Relaxed structures: P63/mmc WS2(0001) on F-43m GaSb(111)A

7 cells of WS2(0001) on 4 of GaSb(111)A, with [1-540] along [10-1]; the film is strained by +3.1% and +3.1% in the plane and −0.9% along its normal. The learned potential PET-MAD placed the film on the substrate, for up to three pairs of terminations. DFT then relaxed up to 6 Å on each side of the interface, with the rest of the substrate held and the rest of the film rigid, and the same atoms of each slab alone.

The interface (28 Ga, 56 S, 28 Sb and 28 W atoms), relaxed in r2SCAN+rVV10:
140
Lattice="8.6404 0 0 -4.3202 7.4828 0 0 0 60.48" pbc="T T F"
Ga 6.496 1.234 6.61
Sb -2.151 6.231 7.726
Sb -0.083 2.436 7.993
Sb 4.427 2.434 7.987
Sb 2.173 6.338 7.993
Ga 2.172 3.735 8.567
Ga -2.151 3.876 8.914
Ga -4.188 7.411 8.915
Ga -0.111 7.408 8.912
Sb 2.162 3.74 11.381
Sb -2.159 3.747 11.554
Sb -4.312 7.479 11.553
Sb -0.005 7.479 11.552
Ga 2.16 1.247 12.388
Ga 6.48 1.247 12.388
Ga 0 4.989 12.388
Ga 4.32 4.989 12.388
Sb 2.16 1.247 15.033
Sb 6.48 1.247 15.033
Sb 0 4.989 15.033
Sb 4.32 4.989 15.033
Ga 0 2.494 15.915
Ga 4.32 2.494 15.915
Ga -2.16 6.236 15.915
Ga 2.16 6.236 15.915
Sb 0 2.494 18.561
Sb 4.32 2.494 18.561
Sb -2.16 6.236 18.561
Sb 2.16 6.236 18.561
Ga 0 0 19.443
Ga 4.32 0 19.443
Ga -2.16 3.741 19.443
Ga 2.16 3.741 19.443
Sb 0 0 22.088
Sb 4.32 0 22.088
Sb -2.16 3.741 22.088
Sb 2.16 3.741 22.088
Ga 2.16 1.247 22.97
Ga 6.48 1.247 22.97
Ga 0 4.989 22.97
Ga 4.32 4.989 22.97
Sb 2.145 1.243 25.593
Sb 6.49 1.25 25.596
Sb -0.021 4.998 25.624
Sb 4.301 5 25.593
Ga 4.315 2.495 26.438
Ga 0.004 2.499 26.523
Ga -2.19 6.241 26.531
Ga 2.146 6.243 26.516
Sb 4.339 2.472 29.112
Sb 0.009 2.183 29.185
Sb 2.431 6.384 29.176
Sb -2.55 6.45 29.19
Ga 2.029 3.822 29.295
Ga -1.998 3.871 29.298
Ga -0.049 7.259 29.295
S 6.773 0.33 32.507
S 1.225 1.377 32.508
S 4.302 2.452 32.539
S -1.27 3.527 32.505
S 1.838 4.574 32.504
S 4.906 5.655 32.509
S -0.624 6.74 32.503
W 0.594 3.16 34.034
W -1.874 5.31 34.033
W 1.223 6.372 34.032
W 4.301 7.442 34.035
W 3.068 1.028 34.051
W 6.152 2.098 34.052
W 3.684 4.232 34.051
S 6.774 0.311 35.571
S 1.211 1.384 35.571
S 4.301 2.452 35.587
S -1.253 3.531 35.566
S 1.826 4.588 35.565
S 4.921 5.664 35.571
S -0.628 6.725 35.565
S 3.068 1.028 38.672
S 6.154 2.097 38.672
S 0.6 3.166 38.672
S 3.686 4.235 38.672
S -1.869 5.304 38.672
S 1.217 6.373 38.672
S 4.303 7.442 38.672
W 6.771 0.316 40.207
W 1.217 1.385 40.207
W 4.303 2.454 40.207
W -1.252 3.523 40.207
W 1.834 4.592 40.207
W 4.92 5.661 40.207
W -0.635 6.73 40.207
S 3.068 1.028 41.743
S 6.154 2.097 41.743
S 0.599 3.166 41.743
S 3.685 4.235 41.743
S -1.869 5.304 41.743
S 1.216 6.373 41.743
S 4.302 7.442 41.743
S 6.762 0.32 44.817
S 1.208 1.389 44.817
S 4.294 2.458 44.817
S -1.261 3.527 44.817
S 1.825 4.596 44.817
S 4.911 5.665 44.817
S -0.644 6.734 44.817
W 3.06 1.033 46.353
W 6.146 2.102 46.353
W 0.591 3.171 46.353
W 3.677 4.24 46.353
W -1.878 5.309 46.353
W 1.208 6.378 46.353
W 4.294 7.447 46.353
S 6.762 0.319 47.89
S 1.208 1.388 47.89
S 4.293 2.457 47.89
S -1.261 3.526 47.89
S 1.825 4.595 47.89
S 4.911 5.664 47.89
S -0.644 6.733 47.89
S 3.066 1.034 50.949
S 6.151 2.103 50.949
S 0.597 3.171 50.949
S 3.683 4.24 50.949
S -1.872 5.309 50.949
S 1.214 6.378 50.949
S 4.3 7.447 50.949
W 6.768 0.32 52.485
W 1.213 1.389 52.485
W 4.299 2.458 52.485
W -1.256 3.527 52.485
W 1.83 4.596 52.485
W 4.916 5.665 52.485
W -0.639 6.734 52.485
S 3.066 1.032 54.021
S 6.152 2.101 54.021
S 0.597 3.17 54.021
S 3.683 4.239 54.021
S -1.871 5.308 54.021
S 1.214 6.377 54.021
S 4.3 7.446 54.021

The strained slab of P63/mmc WS2(0001) alone (56 S and 28 W atoms), relaxed in r2SCAN+rVV10:
84
Lattice="8.6404 0 0 -4.3202 7.4828 0 0 0 34.56" pbc="T T F"
S 6.775 0.307 6.528
S 1.22 1.376 6.528
S 4.306 2.445 6.528
S -1.249 3.514 6.528
S 1.837 4.582 6.528
S 4.923 5.652 6.528
S -0.632 6.721 6.528
W 3.071 1.02 8.059
W 6.157 2.088 8.059
W 0.602 3.157 8.059
W 3.688 4.226 8.059
W -1.867 5.295 8.059
W 1.219 6.364 8.059
W 4.305 7.433 8.059
S 6.775 0.306 9.59
S 1.22 1.375 9.59
S 4.306 2.444 9.59
S -1.248 3.513 9.59
S 1.837 4.582 9.59
S 4.923 5.651 9.59
S -0.631 6.72 9.59
S 3.073 1.009 12.668
S 6.159 2.078 12.668
S 0.605 3.147 12.668
S 3.69 4.216 12.668
S -1.864 5.285 12.668
S 1.222 6.354 12.668
S 4.308 7.423 12.668
W 6.776 0.297 14.204
W 1.222 1.366 14.204
W 4.308 2.435 14.204
W -1.247 3.503 14.204
W 1.839 4.573 14.204
W 4.925 5.641 14.204
W -0.63 6.71 14.204
S 3.073 1.009 15.739
S 6.159 2.078 15.739
S 0.604 3.147 15.739
S 3.69 4.215 15.739
S -1.865 5.285 15.739
S 1.221 6.354 15.739
S 4.307 7.422 15.739
S 6.767 0.301 18.813
S 1.212 1.37 18.813
S 4.298 2.439 18.813
S -1.256 3.508 18.813
S 1.83 4.577 18.813
S 4.915 5.646 18.813
S -0.639 6.715 18.813
W 3.065 1.013 20.35
W 6.151 2.082 20.35
W 0.596 3.151 20.35
W 3.682 4.22 20.35
W -1.873 5.289 20.35
W 1.213 6.358 20.35
W 4.299 7.427 20.35
S 6.767 0.3 21.887
S 1.212 1.369 21.887
S 4.298 2.438 21.887
S -1.256 3.507 21.887
S 1.83 4.576 21.887
S 4.915 5.645 21.887
S -0.639 6.714 21.887
S 3.07 1.014 24.946
S 6.156 2.083 24.946
S 0.602 3.152 24.946
S 3.687 4.221 24.946
S -1.867 5.29 24.946
S 1.219 6.359 24.946
S 4.305 7.428 24.946
W 6.772 0.3 26.482
W 1.218 1.369 26.482
W 4.304 2.438 26.482
W -1.251 3.507 26.482
W 1.835 4.576 26.482
W 4.921 5.645 26.482
W -0.634 6.714 26.482
S 3.071 1.012 28.018
S 6.157 2.081 28.018
S 0.602 3.15 28.018
S 3.688 4.219 28.018
S -1.867 5.288 28.018
S 1.219 6.357 28.018
S 4.305 7.426 28.018

The interface (28 Ga, 56 S, 28 Sb and 28 W atoms), relaxed in r2SCAN+rVV10:
140
Lattice="8.6404 0 0 -4.3202 7.4828 0 0 0 61.44" pbc="T T F"
Sb 4.328 2.41 6.661
Sb -2.087 6.268 6.666
Sb 2.109 6.266 6.671
Ga 2.681 4.026 7.889
Ga 5.975 4.029 7.889
Ga 4.331 6.895 7.891
Ga 0.008 7.478 7.863
Sb 0.008 0.006 10.483
Sb -2.148 3.733 10.484
Sb 2.162 3.735 10.484
Sb 0.007 7.478 10.51
Ga 2.177 1.242 11.378
Ga 6.477 1.24 11.377
Ga 0.006 4.994 11.377
Ga 4.328 4.988 11.393
Sb 2.16 1.247 14.035
Sb 6.48 1.247 14.035
Sb 0 4.989 14.035
Sb 4.32 4.989 14.035
Ga 0 2.494 14.917
Ga 4.32 2.494 14.917
Ga -2.16 6.236 14.917
Ga 2.16 6.236 14.917
Sb 0 2.494 17.562
Sb 4.32 2.494 17.562
Sb -2.16 6.236 17.562
Sb 2.16 6.236 17.562
Ga 0 0 18.444
Ga 4.32 0 18.444
Ga -2.16 3.741 18.444
Ga 2.16 3.741 18.444
Sb 0 0 21.09
Sb 4.32 0 21.09
Sb -2.16 3.741 21.09
Sb 2.16 3.741 21.09
Ga 2.16 1.247 21.972
Ga 6.48 1.247 21.972
Ga 0 4.989 21.972
Ga 4.32 4.989 21.972
Sb 2.16 1.247 24.617
Sb 6.48 1.247 24.617
Sb 0 4.989 24.617
Sb 4.32 4.989 24.617
Ga 4.316 2.499 25.057
Ga -0.002 2.522 25.61
Ga -2.137 6.215 25.619
Ga 2.136 6.216 25.611
Sb 4.328 2.416 27.545
Sb -0.004 2.561 28.359
Sb -2.082 6.129 28.371
Sb 2.085 6.125 28.357
Ga 4.316 7.448 28.559
Ga 4.319 0.276 29.122
Ga 2.502 3.48 29.133
Ga 6.148 3.508 29.131
Sb 4.332 2.373 30.929
S 3.142 0.638 33.573
S 6.217 1.697 33.577
S 0.671 2.772 33.57
S 3.749 3.849 33.6
S -1.804 4.907 33.566
S 1.287 5.973 33.569
S 4.372 7.043 33.567
W 1.287 0.988 35.101
W 4.371 2.059 35.117
W -1.186 3.124 35.102
W 1.901 4.197 35.117
W 4.989 5.266 35.113
W -0.565 6.333 35.102
W 2.521 7.397 35.106
S 3.134 0.627 36.636
S 6.227 1.698 36.638
S 0.664 2.765 36.633
S -1.796 4.905 36.632
S 1.282 5.979 36.636
S 4.373 7.049 36.635
S 3.754 3.842 36.651
S 4.984 0.271 39.755
S -0.57 1.34 39.755
S 2.515 2.409 39.755
S 5.601 3.478 39.755
S 0.047 4.547 39.755
S 3.133 5.616 39.755
S -2.422 6.685 39.755
W 1.281 0.984 41.29
W 4.367 2.053 41.29
W -1.188 3.122 41.29
W 1.898 4.191 41.29
W 4.984 5.26 41.29
W -0.571 6.329 41.29
W 2.515 7.398 41.29
S 4.984 0.271 42.825
S -0.571 1.339 42.825
S 2.515 2.409 42.825
S 5.601 3.477 42.825
S 0.047 4.546 42.825
S 3.133 5.615 42.825
S -2.422 6.684 42.825
S 1.272 0.978 45.899
S 4.358 2.047 45.899
S -1.196 3.116 45.899
S 1.89 4.185 45.899
S 4.975 5.254 45.899
S -0.579 6.323 45.899
S 2.507 7.392 45.899
W 4.976 0.266 47.436
W -0.579 1.335 47.436
W 2.507 2.404 47.436
W 5.593 3.473 47.436
W 0.039 4.542 47.436
W 3.124 5.611 47.436
W -2.43 6.68 47.436
S 1.273 0.977 48.973
S 4.359 2.046 48.973
S -1.195 3.115 48.973
S 1.89 4.184 48.973
S 4.976 5.253 48.973
S -0.578 6.322 48.973
S 2.508 7.391 48.973
S 4.978 0.271 52.032
S -0.576 1.34 52.032
S 2.51 2.409 52.032
S 5.596 3.478 52.032
S 0.041 4.547 52.032
S 3.127 5.616 52.032
S -2.428 6.685 52.032
W 1.276 0.982 53.568
W 4.362 2.051 53.568
W -1.193 3.12 53.568
W 1.893 4.189 53.568
W 4.979 5.258 53.568
W -0.576 6.327 53.568
W 2.51 7.396 53.568
S 4.98 0.27 55.104
S -0.575 1.339 55.104
S 2.511 2.408 55.104
S 5.597 3.477 55.104
S 0.043 4.546 55.104
S 3.129 5.615 55.104
S -2.426 6.684 55.104
